Relaxed structures from a DFT study of these cases:
- a 2-atom Al cluster on bare GaAs(110)
- a single Al adatom on bare GaAs(110)
- a 3-atom Al cluster on bare GaAs(110)
- a 4-atom Al cluster on bare GaAs(110)
- a 5-atom Al cluster on bare GaAs(110)
- a 6-atom Al cluster on bare GaAs(110)

They can include metastable forms and reference structures, such as a clean host or a free molecule. Learned potentials proposed many of the starting structures, and made any amorphous part.

A slab (AlAs30Ga30, net moment 1 μB), relaxed in r2SCAN+rVV10 with the first 24 atoms held:
61
Lattice="11.9803 0 0 0 11.2952 0 0 0 27" pbc="T T F"
As 1.997 1.584 2
As 5.99 1.584 2
As 9.984 1.584 2
As 1.997 7.231 2
As 5.99 7.231 2
As 9.984 7.231 2
Ga 0 0.396 2.671
Ga 3.993 0.396 2.671
Ga 7.987 0.396 2.671
Ga 0 6.044 2.671
Ga 3.993 6.044 2.671
Ga 7.987 6.044 2.671
Ga 1.997 2.787 4.159
Ga 5.99 2.787 4.159
Ga 9.984 2.787 4.159
As 0 4.21 4.238
As 3.993 4.21 4.238
As 7.987 4.21 4.238
Ga 1.997 8.434 4.159
Ga 5.99 8.434 4.159
Ga 9.984 8.434 4.159
As 0 9.858 4.238
As 3.993 9.858 4.238
As 7.987 9.858 4.238
Ga 0.006 0.001 6.234
Ga 3.999 0.003 6.233
Ga 7.992 0.044 6.202
As 2.002 1.438 6.238
As 5.985 1.447 6.237
As 10.002 1.447 6.237
Ga 0.015 5.631 6.241
Ga 3.986 5.629 6.244
Ga 7.991 5.629 6.231
As 2.002 7.084 6.239
As 5.99 7.053 6.216
As 9.992 7.055 6.215
As 4.007 4.205 8.25
As 7.986 4.152 8.204
Ga 6.027 8.487 8.205
Ga 9.946 8.488 8.206
As 4.006 9.881 8.243
As 7.987 9.948 8.193
As 11.97 9.877 8.243
Ga 1.994 2.79 8.323
As 11.966 4.216 8.252
Ga 1.999 8.478 8.285
Ga 5.989 2.721 8.363
Ga 9.989 2.73 8.361
Ga 7.987 5.979 9.735
Ga 0.061 6.137 9.731
Ga 3.921 6.109 9.749
Ga 4.004 0.42 9.834
Ga 11.958 0.418 9.831
Ga 7.982 0.113 10.268
As 6.054 7.251 10.397
As 9.907 7.268 10.405
As 1.99 1.586 10.474
As 6 1.565 10.512
As 9.963 1.567 10.508
As 2.001 7.339 10.504
Al 7.979 9.001 11.082

A slab (AlAs30Ga30, net moment 1 μB), relaxed in r2SCAN+rVV10 with the first 24 atoms held:
61
Lattice="11.9803 0 0 0 11.2952 0 0 0 27" pbc="T T F"
As 1.997 1.584 2
As 5.99 1.584 2
As 9.984 1.584 2
As 1.997 7.231 2
As 5.99 7.231 2
As 9.984 7.231 2
Ga 0 0.396 2.671
Ga 3.993 0.396 2.671
Ga 7.987 0.396 2.671
Ga 0 6.044 2.671
Ga 3.993 6.044 2.671
Ga 7.987 6.044 2.671
Ga 1.997 2.787 4.159
Ga 5.99 2.787 4.159
Ga 9.984 2.787 4.159
As 0 4.21 4.238
As 3.993 4.21 4.238
As 7.987 4.21 4.238
Ga 1.997 8.434 4.159
Ga 5.99 8.434 4.159
Ga 9.984 8.434 4.159
As 0 9.858 4.238
As 3.993 9.858 4.238
As 7.987 9.858 4.238
Ga 0.001 0.038 6.203
Ga 4.001 0.006 6.236
Ga 7.982 0.006 6.237
As 2.012 1.444 6.235
As 9.972 1.444 6.235
Ga 0.002 5.622 6.234
Ga 3.999 5.627 6.246
Ga 7.985 5.627 6.246
As 2.001 7.051 6.211
As 5.992 7.071 6.239
As 9.982 7.051 6.212
As 5.991 1.46 6.253
As 0.001 4.125 8.201
Ga 1.956 8.488 8.196
Ga 10.026 8.487 8.197
As 0.001 9.933 8.165
As 3.985 9.873 8.239
As 7.998 9.873 8.239
Ga 5.991 2.823 8.345
As 3.956 4.223 8.273
As 8.025 4.221 8.273
Ga 5.991 8.472 8.274
Ga 1.993 2.692 8.38
Ga 9.99 2.69 8.381
Ga 11.977 5.952 9.722
Ga 3.975 0.409 9.837
Ga 8.007 0.408 9.837
Ga 4.035 6.103 9.798
Ga 7.942 6.099 9.797
Ga 0.001 11.26 10.254
As 1.915 7.252 10.38
As 10.06 7.252 10.38
As 1.951 1.497 10.517
As 10.031 1.496 10.516
As 5.991 1.582 10.473
As 5.99 7.332 10.497
Al 0.005 8.956 11.521

A slab (AlAs30Ga30, net moment 1 μB), relaxed in r2SCAN+rVV10 with the first 24 atoms held:
61
Lattice="11.9803 0 0 0 11.2952 0 0 0 27" pbc="T T F"
As 1.997 1.584 2
As 5.99 1.584 2
As 9.984 1.584 2
As 1.997 7.231 2
As 5.99 7.231 2
As 9.984 7.231 2
Ga 0 0.396 2.671
Ga 3.993 0.396 2.671
Ga 7.987 0.396 2.671
Ga 0 6.044 2.671
Ga 3.993 6.044 2.671
Ga 7.987 6.044 2.671
Ga 1.997 2.787 4.159
Ga 5.99 2.787 4.159
Ga 9.984 2.787 4.159
As 0 4.21 4.238
As 3.993 4.21 4.238
As 7.987 4.21 4.238
Ga 1.997 8.434 4.159
Ga 5.99 8.434 4.159
Ga 9.984 8.434 4.159
As 0 9.858 4.238
As 3.993 9.858 4.238
As 7.987 9.858 4.238
Ga 0.004 0.019 6.229
Ga 7.981 0.018 6.23
As 2 1.441 6.247
As 5.985 1.441 6.247
As 9.982 1.442 6.225
Ga 0.035 5.633 6.232
Ga 7.949 5.634 6.231
As 9.983 7.019 6.181
As 2.011 7.081 6.235
As 5.973 7.081 6.235
Ga 3.992 11.294 6.24
Ga 3.992 5.613 6.26
Ga 9.983 8.454 8.135
As 0.01 4.204 8.225
As 7.976 4.206 8.225
As 3.993 9.871 8.243
As 7.996 9.89 8.215
As 11.97 9.889 8.215
Ga 9.983 2.787 8.293
As 3.993 4.164 8.266
Ga 1.986 8.461 8.29
Ga 6.001 8.461 8.29
Ga 1.982 2.726 8.374
Ga 6.005 2.725 8.375
Ga 3.993 6.037 9.783
Ga 0.09 6.051 9.761
Ga 7.897 6.052 9.762
Ga 3.994 0.377 9.867
Ga 8.063 0.203 10.092
Ga 11.905 0.204 10.089
As 9.984 7.203 10.322
As 9.985 1.687 10.428
As 1.96 1.506 10.523
As 6.028 1.506 10.523
As 2.023 7.27 10.472
As 5.963 7.269 10.472
Al 9.985 9.778 11.097

A slab (AlAs30Ga30, net moment 1 μB), relaxed in PBEsol with the first 24 atoms held:
61
Lattice="11.9803 0 0 0 11.2952 0 0 0 27" pbc="T T F"
As 1.997 1.584 2
As 5.99 1.584 2
As 9.984 1.584 2
As 1.997 7.231 2
As 5.99 7.231 2
As 9.984 7.231 2
Ga 0 0.396 2.671
Ga 3.993 0.396 2.671
Ga 7.987 0.396 2.671
Ga 0 6.044 2.671
Ga 3.993 6.044 2.671
Ga 7.987 6.044 2.671
Ga 1.997 2.787 4.159
Ga 5.99 2.787 4.159
Ga 9.984 2.787 4.159
As 0 4.21 4.238
As 3.993 4.21 4.238
As 7.987 4.21 4.238
Ga 1.997 8.434 4.159
Ga 5.99 8.434 4.159
Ga 9.984 8.434 4.159
As 0 9.858 4.238
As 3.993 9.858 4.238
As 7.987 9.858 4.238
Ga 3.997 0.007 6.234
Ga 7.984 0.007 6.234
Ga 0 0.064 6.183
As 5.99 1.45 6.246
As 2.014 1.457 6.244
As 9.967 1.457 6.244
Ga 0 5.633 6.232
Ga 4.006 5.632 6.247
Ga 7.974 5.631 6.247
As 2.003 7.056 6.218
As 5.99 7.09 6.247
As 9.978 7.056 6.218
As 0 4.143 8.201
Ga 1.963 8.486 8.212
Ga 10.018 8.486 8.212
As 3.982 9.884 8.245
As 7.998 9.884 8.246
As 0 9.958 8.178
Ga 5.99 2.788 8.343
As 3.978 4.215 8.264
As 8.002 4.215 8.264
Ga 5.99 8.479 8.301
Ga 2.004 2.72 8.378
Ga 9.976 2.72 8.378
Ga 0.001 5.993 9.71
Ga 4.074 6.169 9.708
Ga 7.906 6.171 9.707
Ga 3.981 0.434 9.827
Ga 7.999 0.435 9.827
Ga 0 0.149 10.22
As 1.921 7.269 10.417
As 10.06 7.269 10.418
As 1.985 1.576 10.541
As 5.99 1.599 10.504
As 9.995 1.576 10.54
As 5.99 7.378 10.538
Al -0.001 9.009 10.965

A slab (AlAs30Ga30, net moment 1 μB), relaxed in rev-vdW-DF2 with the first 24 atoms held:
61
Lattice="11.9803 0 0 0 11.2952 0 0 0 27" pbc="T T F"
As 1.997 1.584 2
As 5.99 1.584 2
As 9.984 1.584 2
As 1.997 7.231 2
As 5.99 7.231 2
As 9.984 7.231 2
Ga 0 0.396 2.671
Ga 3.993 0.396 2.671
Ga 7.987 0.396 2.671
Ga 0 6.044 2.671
Ga 3.993 6.044 2.671
Ga 7.987 6.044 2.671
Ga 1.997 2.787 4.159
Ga 5.99 2.787 4.159
Ga 9.984 2.787 4.159
As 0 4.21 4.238
As 3.993 4.21 4.238
As 7.987 4.21 4.238
Ga 1.997 8.434 4.159
Ga 5.99 8.434 4.159
Ga 9.984 8.434 4.159
As 0 9.858 4.238
As 3.993 9.858 4.238
As 7.987 9.858 4.238
Ga 0 0.022 6.25
As 2.01 1.453 6.28
As 5.99 1.467 6.295
As 9.97 1.452 6.28
Ga 0 5.619 6.272
Ga 3.999 5.622 6.285
Ga 7.981 5.622 6.285
As 2 7.068 6.259
As 5.99 7.089 6.286
As 9.98 7.068 6.259
Ga 4 11.289 6.28
Ga 7.98 11.289 6.28
As 0 4.127 8.267
As 3.955 4.224 8.34
As 8.026 4.224 8.34
Ga 1.952 8.468 8.303
Ga 10.029 8.468 8.304
As 3.98 9.885 8.326
As 8.001 9.885 8.325
As 0 9.95 8.273
Ga 5.99 2.804 8.436
Ga 5.99 8.461 8.374
Ga 1.993 2.673 8.473
Ga 9.988 2.672 8.473
Ga 11.979 5.932 9.86
Ga 4.05 6.094 9.922
Ga 7.93 6.094 9.922
Ga 3.976 0.409 9.983
Ga 8.005 0.409 9.983
Ga 0.001 0 10.384
As 1.92 7.256 10.539
As 10.06 7.256 10.54
As 5.991 1.622 10.634
As 1.953 1.547 10.679
As 10.028 1.546 10.679
As 5.99 7.366 10.657
Al 0.003 8.965 11.647

A slab (Al2As30Ga30), relaxed in r2SCAN+rVV10 with the first 24 atoms held:
62
Lattice="11.9803 0 0 0 11.2952 0 0 0 27" pbc="T T F"
As 1.997 1.584 2
As 5.99 1.584 2
As 9.984 1.584 2
As 1.997 7.231 2
As 5.99 7.231 2
As 9.984 7.231 2
Ga 0 0.396 2.671
Ga 3.993 0.396 2.671
Ga 7.987 0.396 2.671
Ga 0 6.044 2.671
Ga 3.993 6.044 2.671
Ga 7.987 6.044 2.671
Ga 1.997 2.787 4.159
Ga 5.99 2.787 4.159
Ga 9.984 2.787 4.159
As 0 4.21 4.238
As 3.993 4.21 4.238
As 7.987 4.21 4.238
Ga 1.997 8.434 4.159
Ga 5.99 8.434 4.159
Ga 9.984 8.434 4.159
As 0 9.858 4.238
As 3.993 9.858 4.238
As 7.987 9.858 4.238
Ga 0.019 0.006 6.234
Ga 3.984 0.008 6.232
Ga 7.991 0.058 6.186
As 5.975 1.444 6.23
As 10.012 1.444 6.23
As 5.997 7.043 6.206
As 9.99 7.04 6.204
As 2.005 7.061 6.237
As 2.002 1.465 6.251
Ga 0.01 5.62 6.255
Ga 3.998 5.617 6.258
Ga 7.992 5.611 6.253
As 7.988 9.961 8.148
As 7.99 4.114 8.207
Ga 6.049 8.51 8.156
Ga 9.924 8.508 8.154
As 3.999 9.865 8.225
As 11.975 9.868 8.228
As 4.039 4.204 8.289
As 11.938 4.217 8.289
Ga 1.997 8.457 8.269
Ga 6.01 2.674 8.385
Ga 9.972 2.679 8.382
Ga 1.997 2.819 8.35
Ga 4.007 0.388 9.83
Ga 11.962 0.391 9.833
Ga 0.028 6.077 9.844
Ga 3.963 6.07 9.836
Ga 7.98 5.653 10.02
Ga 7.992 11.259 10.249
As 6.077 7.286 10.291
As 9.887 7.284 10.294
As 6.03 1.473 10.525
As 9.941 1.482 10.524
As 1.996 1.566 10.474
As 1.997 7.32 10.491
Al 8.011 8.983 11.493
Al 7.967 6.544 12.351

A slab (Al2As30Ga30), relaxed in r2SCAN+rVV10 with the first 24 atoms held:
62
Lattice="11.9803 0 0 0 11.2952 0 0 0 27" pbc="T T F"
As 1.997 1.584 2
As 5.99 1.584 2
As 9.984 1.584 2
As 1.997 7.231 2
As 5.99 7.231 2
As 9.984 7.231 2
Ga 0 0.396 2.671
Ga 3.993 0.396 2.671
Ga 7.987 0.396 2.671
Ga 0 6.044 2.671
Ga 3.993 6.044 2.671
Ga 7.987 6.044 2.671
Ga 1.997 2.787 4.159
Ga 5.99 2.787 4.159
Ga 9.984 2.787 4.159
As 0 4.21 4.238
As 3.993 4.21 4.238
As 7.987 4.21 4.238
Ga 1.997 8.434 4.159
Ga 5.99 8.434 4.159
Ga 9.984 8.434 4.159
As 0 9.858 4.238
As 3.993 9.858 4.238
As 7.987 9.858 4.238
As 5.989 1.356 6.168
As 10 1.447 6.25
Ga 0 5.644 6.247
Ga 3.969 5.659 6.224
Ga 8.008 5.66 6.224
As 5.988 7.058 6.191
Ga 3.943 11.282 6.23
Ga 8.035 11.284 6.229
As 1.979 1.447 6.25
As 1.987 7.094 6.253
As 9.992 7.092 6.251
Ga -0.001 11.257 6.276
Ga 5.991 2.828 8.082
As 4.028 4.292 8.231
As 7.954 4.293 8.232
Ga 5.99 8.449 8.192
As 3.97 9.844 8.225
As 8.011 9.843 8.221
Ga 2.03 2.849 8.301
Ga 9.954 2.85 8.3
As 0.002 4.238 8.262
As 0 9.796 8.288
Ga 2.012 8.336 8.415
Ga 9.97 8.335 8.409
Ga 0 0.392 9.783
Ga 3.867 0.388 9.767
Ga 8.116 0.387 9.761
Ga 0.002 6.019 9.926
Ga 4.136 5.776 10.248
As 5.992 1.508 10.272
Ga 7.846 5.775 10.254
As 5.99 7.488 10.401
As 1.966 1.635 10.48
As 10.014 1.636 10.479
As 2.065 7.119 10.563
As 9.918 7.121 10.56
Al 6.001 3.94 10.958
Al 5.959 6.01 12.52

A slab (Al2As30Ga30), relaxed in PBEsol with the first 24 atoms held:
62
Lattice="11.9803 0 0 0 11.2952 0 0 0 27" pbc="T T F"
As 1.997 1.584 2
As 5.99 1.584 2
As 9.984 1.584 2
As 1.997 7.231 2
As 5.99 7.231 2
As 9.984 7.231 2
Ga 0 0.396 2.671
Ga 3.993 0.396 2.671
Ga 7.987 0.396 2.671
Ga 0 6.044 2.671
Ga 3.993 6.044 2.671
Ga 7.987 6.044 2.671
Ga 1.997 2.787 4.159
Ga 5.99 2.787 4.159
Ga 9.984 2.787 4.159
As 0 4.21 4.238
As 3.993 4.21 4.238
As 7.987 4.21 4.238
Ga 1.997 8.434 4.159
Ga 5.99 8.434 4.159
Ga 9.984 8.434 4.159
As 0 9.858 4.238
As 3.993 9.858 4.238
As 7.987 9.858 4.238
As 5.992 1.36 6.171
Ga 0 5.645 6.249
Ga 3.97 5.654 6.23
Ga 8.011 5.653 6.231
As 5.991 7.051 6.187
Ga 3.942 11.289 6.232
Ga 8.042 11.286 6.233
As 1.982 1.463 6.259
As 10 1.462 6.259
As 1.988 7.094 6.257
As 9.993 7.095 6.258
Ga 0.002 11.27 6.277
Ga 5.989 2.816 8.101
Ga 5.988 8.428 8.196
As 3.972 9.836 8.22
As 8.008 9.833 8.221
Ga 2.033 2.855 8.322
Ga 9.948 2.854 8.322
As 0 4.244 8.272
As 4.034 4.31 8.263
As 7.947 4.308 8.265
As 0.002 9.801 8.284
Ga 2.008 8.335 8.418
Ga 9.975 8.337 8.418
Ga 3.862 0.397 9.746
Ga 8.119 0.396 9.745
Ga 0.001 0.407 9.772
Ga 0.004 6.036 9.926
As 5.991 1.499 10.296
Ga 4.138 5.83 10.274
Ga 7.853 5.836 10.274
As 5.994 7.547 10.445
As 1.967 1.643 10.499
As 10.015 1.641 10.5
As 2.058 7.152 10.587
As 9.932 7.155 10.588
Al 5.996 3.968 10.852
Al 5.996 5.961 12.519

A slab (Al2As30Ga30), relaxed in rev-vdW-DF2 with the first 24 atoms held:
62
Lattice="11.9803 0 0 0 11.2952 0 0 0 27" pbc="T T F"
As 1.997 1.584 2
As 5.99 1.584 2
As 9.984 1.584 2
As 1.997 7.231 2
As 5.99 7.231 2
As 9.984 7.231 2
Ga 0 0.396 2.671
Ga 3.993 0.396 2.671
Ga 7.987 0.396 2.671
Ga 0 6.044 2.671
Ga 3.993 6.044 2.671
Ga 7.987 6.044 2.671
Ga 1.997 2.787 4.159
Ga 5.99 2.787 4.159
Ga 9.984 2.787 4.159
As 0 4.21 4.238
As 3.993 4.21 4.238
As 7.987 4.21 4.238
Ga 1.997 8.434 4.159
Ga 5.99 8.434 4.159
Ga 9.984 8.434 4.159
As 0 9.858 4.238
As 3.993 9.858 4.238
As 7.987 9.858 4.238
As 5.991 1.371 6.215
As 5.99 7.055 6.225
As 1.98 1.467 6.299
As 10 1.466 6.299
Ga 0 5.632 6.288
Ga 3.966 5.639 6.272
Ga 8.014 5.639 6.273
As 1.986 7.102 6.296
As 9.994 7.101 6.297
Ga 0 11.257 6.315
Ga 3.942 11.278 6.27
Ga 8.038 11.277 6.27
Ga 5.99 2.812 8.19
As 0 4.249 8.348
As 4.032 4.314 8.338
As 7.948 4.314 8.342
Ga 5.988 8.402 8.284
As 3.971 9.836 8.288
As 8.008 9.834 8.289
Ga 2.034 2.84 8.403
Ga 9.946 2.841 8.403
As 0 9.806 8.358
Ga 2.008 8.319 8.503
Ga 9.973 8.319 8.503
Ga 0 0.389 9.917
Ga 3.853 0.363 9.893
Ga 8.129 0.363 9.89
Ga 0.003 6.014 10.074
As 5.991 1.49 10.416
Ga 4.137 5.79 10.402
Ga 7.849 5.794 10.406
As 1.968 1.659 10.639
As 10.013 1.659 10.639
As 5.994 7.56 10.582
As 2.067 7.162 10.717
As 9.92 7.164 10.718
Al 5.995 3.937 11.104
Al 5.976 6.015 12.698

A slab (Al3As30Ga30, net moment 1 μB), relaxed in r2SCAN+rVV10 with the first 24 atoms held:
63
Lattice="11.9803 0 0 0 11.2952 0 0 0 27" pbc="T T F"
As 1.997 1.584 2
As 5.99 1.584 2
As 9.984 1.584 2
As 1.997 7.231 2
As 5.99 7.231 2
As 9.984 7.231 2
Ga 0 0.396 2.671
Ga 3.993 0.396 2.671
Ga 7.987 0.396 2.671
Ga 0 6.044 2.671
Ga 3.993 6.044 2.671
Ga 7.987 6.044 2.671
Ga 1.997 2.787 4.159
Ga 5.99 2.787 4.159
Ga 9.984 2.787 4.159
As 0 4.21 4.238
As 3.993 4.21 4.238
As 7.987 4.21 4.238
Ga 1.997 8.434 4.159
Ga 5.99 8.434 4.159
Ga 9.984 8.434 4.159
As 0 9.858 4.238
As 3.993 9.858 4.238
As 7.987 9.858 4.238
Ga 7.947 0.042 6.197
As 5.948 1.44 6.242
As 10 1.379 6.187
Ga 0.027 5.64 6.239
Ga 7.972 5.654 6.217
As 5.977 7.065 6.212
As 9.993 7.052 6.188
Ga 0.047 11.287 6.243
As 2.023 1.448 6.251
Ga 3.986 5.626 6.266
As 1.998 7.092 6.266
Ga 3.98 11.248 6.274
As 8.004 4.156 8.133
Ga 9.903 8.565 8.089
Ga 10.004 2.75 8.196
As 11.97 4.243 8.22
Ga 6.041 8.438 8.239
As 7.948 9.977 8.188
Ga 2.004 2.848 8.308
As 4.059 4.232 8.308
As 3.969 9.803 8.302
As 11.959 9.911 8.286
Ga 6.035 2.696 8.381
Ga 1.933 8.376 8.4
Ga 4.011 0.386 9.839
Ga 0.042 0.493 9.864
Ga 3.912 6.061 9.928
Ga 8.094 5.588 10.066
As 9.94 7.349 10.209
Ga 11.887 5.634 10.299
As 6.153 7.102 10.346
As 9.89 1.567 10.413
Ga 7.875 11.148 10.387
As 6.021 1.5 10.546
As 2.043 1.648 10.484
As 1.871 7.167 10.585
Al 9.998 4.095 11.267
Al 8.026 8.682 11.448
Al 9.035 6.367 12.508

A slab (Al3As30Ga30, net moment 1 μB), relaxed in r2SCAN+rVV10 with the first 24 atoms held:
63
Lattice="11.9803 0 0 0 11.2952 0 0 0 27" pbc="T T F"
As 1.997 1.584 2
As 5.99 1.584 2
As 9.984 1.584 2
As 1.997 7.231 2
As 5.99 7.231 2
As 9.984 7.231 2
Ga 0 0.396 2.671
Ga 3.993 0.396 2.671
Ga 7.987 0.396 2.671
Ga 0 6.044 2.671
Ga 3.993 6.044 2.671
Ga 7.987 6.044 2.671
Ga 1.997 2.787 4.159
Ga 5.99 2.787 4.159
Ga 9.984 2.787 4.159
As 0 4.21 4.238
As 3.993 4.21 4.238
As 7.987 4.21 4.238
Ga 1.997 8.434 4.159
Ga 5.99 8.434 4.159
Ga 9.984 8.434 4.159
As 0 9.858 4.238
As 3.993 9.858 4.238
As 7.987 9.858 4.238
As 1.981 6.956 6.118
Ga 3.969 0.046 6.19
Ga 11.977 0.004 6.245
As 9.963 1.409 6.236
As 1.979 1.459 6.237
Ga 4.039 5.631 6.234
Ga 11.925 5.597 6.24
As 5.981 1.449 6.255
Ga 8.026 5.637 6.254
As 6.021 7.085 6.256
As 9.993 7.114 6.256
Ga 7.966 11.281 6.256
Ga 1.942 8.34 8.065
As 3.966 9.856 8.099
As 11.96 4.112 8.207
Ga 6.02 2.843 8.309
As 3.989 4.245 8.256
As 8.042 4.216 8.256
Ga 5.974 8.47 8.315
Ga 10.014 8.493 8.332
As 0.064 9.932 8.262
As 7.985 9.919 8.316
Ga 10.008 2.643 8.377
Ga 2.038 2.737 8.361
Ga 11.691 5.916 9.738
Ga 3.907 6.091 9.805
Ga 7.866 6.152 9.75
Ga 8.134 0.471 9.928
Al 2.435 10.56 9.855
As 1.748 7.108 10.248
As 2.142 1.595 10.492
As 9.89 7.282 10.507
As 10.181 1.498 10.594
As 6.331 1.948 10.556
As 5.786 7.401 10.559
Ga 11.978 11.089 10.603
Ga 4.556 0.393 10.773
Al 3.977 9.351 11.727
Al 1.432 9.131 11.814

A slab (Al3As30Ga30, net moment 1 μB), relaxed in PBEsol with the first 24 atoms held:
63
Lattice="11.9803 0 0 0 11.2952 0 0 0 27" pbc="T T F"
As 1.997 1.584 2
As 5.99 1.584 2
As 9.984 1.584 2
As 1.997 7.231 2
As 5.99 7.231 2
As 9.984 7.231 2
Ga 0 0.396 2.671
Ga 3.993 0.396 2.671
Ga 7.987 0.396 2.671
Ga 0 6.044 2.671
Ga 3.993 6.044 2.671
Ga 7.987 6.044 2.671
Ga 1.997 2.787 4.159
Ga 5.99 2.787 4.159
Ga 9.984 2.787 4.159
As 0 4.21 4.238
As 3.993 4.21 4.238
As 7.987 4.21 4.238
Ga 1.997 8.434 4.159
Ga 5.99 8.434 4.159
Ga 9.984 8.434 4.159
As 0 9.858 4.238
As 3.993 9.858 4.238
As 7.987 9.858 4.238
Ga 7.946 0.048 6.197
As 5.944 1.447 6.248
As 10.002 1.384 6.192
Ga 0.031 5.641 6.242
Ga 7.969 5.659 6.215
As 5.974 7.073 6.22
As 9.994 7.051 6.187
Ga 0.049 11.289 6.246
As 2.024 1.456 6.256
Ga 3.985 5.629 6.268
As 1.999 7.099 6.271
Ga 3.979 11.25 6.279
As 8.004 4.155 8.133
Ga 9.898 8.568 8.087
Ga 10.008 2.748 8.213
As 11.969 4.248 8.236
As 7.943 9.986 8.202
Ga 2.005 2.847 8.319
As 4.059 4.235 8.312
Ga 6.039 8.437 8.259
As 3.968 9.806 8.309
As 11.958 9.912 8.292
Ga 6.032 2.694 8.393
Ga 1.933 8.376 8.409
Ga 4.01 0.401 9.835
Ga 0.045 0.508 9.858
Ga 3.908 6.078 9.921
Ga 8.086 5.611 10.052
As 9.951 7.361 10.217
Ga 11.895 5.66 10.303
As 9.889 1.574 10.431
As 6.15 7.113 10.379
Ga 7.875 11.18 10.387
As 2.045 1.665 10.504
As 6.016 1.522 10.571
As 1.872 7.19 10.607
Al 9.984 4.115 11.224
Al 8.03 8.709 11.422
Al 9.02 6.372 12.496

A slab (Al3As30Ga30, net moment 1 μB), relaxed in rev-vdW-DF2 with the first 24 atoms held:
63
Lattice="11.9803 0 0 0 11.2952 0 0 0 27" pbc="T T F"
As 1.997 1.584 2
As 5.99 1.584 2
As 9.984 1.584 2
As 1.997 7.231 2
As 5.99 7.231 2
As 9.984 7.231 2
Ga 0 0.396 2.671
Ga 3.993 0.396 2.671
Ga 7.987 0.396 2.671
Ga 0 6.044 2.671
Ga 3.993 6.044 2.671
Ga 7.987 6.044 2.671
Ga 1.997 2.787 4.159
Ga 5.99 2.787 4.159
Ga 9.984 2.787 4.159
As 0 4.21 4.238
As 3.993 4.21 4.238
As 7.987 4.21 4.238
Ga 1.997 8.434 4.159
Ga 5.99 8.434 4.159
Ga 9.984 8.434 4.159
As 0 9.858 4.238
As 3.993 9.858 4.238
As 7.987 9.858 4.238
Ga 7.947 0.033 6.24
As 10.005 1.389 6.229
As 9.993 7.058 6.226
As 2.024 1.462 6.297
As 5.946 1.454 6.289
Ga 0.031 5.626 6.286
Ga 3.985 5.617 6.306
Ga 7.969 5.646 6.254
As 2 7.104 6.311
As 5.975 7.08 6.257
Ga 3.981 11.239 6.318
Ga 0.051 11.275 6.285
As 8.009 4.164 8.211
Ga 9.891 8.542 8.179
Ga 10.01 2.734 8.288
As 11.967 4.259 8.322
Ga 6.047 8.422 8.337
As 7.945 9.995 8.287
Ga 2.001 2.835 8.404
As 4.06 4.237 8.383
As 3.971 9.81 8.384
As 11.96 9.906 8.36
Ga 6.037 2.684 8.475
Ga 1.935 8.357 8.494
Ga 4.009 0.386 9.976
Ga 0.052 0.472 9.996
Ga 3.913 6.051 10.065
Ga 8.111 5.574 10.193
As 9.967 7.389 10.371
As 9.887 1.565 10.541
Ga 11.905 5.634 10.454
As 6.17 7.106 10.492
Ga 7.868 11.17 10.521
As 2.042 1.677 10.642
As 6.019 1.548 10.703
As 1.876 7.204 10.744
Al 9.998 4.077 11.407
Al 8.034 8.706 11.59
Al 9.046 6.357 12.676

A slab (Al3As30Ga30), relaxed in PBEsol with the first 24 atoms held:
63
Lattice="11.9803 0 0 0 11.2952 0 0 0 27" pbc="T T F"
As 1.997 1.584 2
As 5.99 1.584 2
As 9.984 1.584 2
As 1.997 7.231 2
As 5.99 7.231 2
As 9.984 7.231 2
Ga 0 0.396 2.671
Ga 3.993 0.396 2.671
Ga 7.987 0.396 2.671
Ga 0 6.044 2.671
Ga 3.993 6.044 2.671
Ga 7.987 6.044 2.671
Ga 1.997 2.787 4.159
Ga 5.99 2.787 4.159
Ga 9.984 2.787 4.159
As 0 4.21 4.238
As 3.993 4.21 4.238
As 7.987 4.21 4.238
Ga 1.997 8.434 4.159
Ga 5.99 8.434 4.159
Ga 9.984 8.434 4.159
As 0 9.858 4.238
As 3.993 9.858 4.238
As 7.987 9.858 4.238
As 1.981 6.946 6.108
Ga 11.977 0.01 6.247
Ga 3.971 0.056 6.187
As 9.958 1.417 6.246
As 1.976 1.467 6.244
Ga 4.042 5.624 6.242
Ga 11.919 5.593 6.249
As 5.985 1.46 6.258
Ga 8.028 5.632 6.266
As 6.024 7.081 6.256
As 9.995 7.121 6.264
Ga 7.964 11.281 6.258
Ga 1.96 8.321 8.062
As 3.995 9.865 8.105
As 11.945 4.101 8.217
Ga 6.018 2.844 8.32
As 3.975 4.235 8.264
As 8.034 4.235 8.291
Ga 5.993 8.45 8.327
Ga 10.033 8.494 8.346
As 0.078 9.949 8.282
As 7.997 9.915 8.317
Ga 9.985 2.631 8.4
Ga 2.025 2.723 8.382
Ga 11.665 5.933 9.722
Ga 7.869 6.238 9.708
Ga 3.876 6.114 9.782
Al 2.349 10.523 9.793
Ga 8.117 0.481 9.912
As 1.722 7.131 10.256
As 2.144 1.559 10.507
As 9.901 7.329 10.542
As 10.15 1.519 10.623
As 6.308 1.937 10.566
As 5.734 7.432 10.593
Ga 11.964 11.147 10.623
Ga 4.564 0.309 10.665
Al 3.955 9.277 11.573
Al 1.405 9.142 11.846
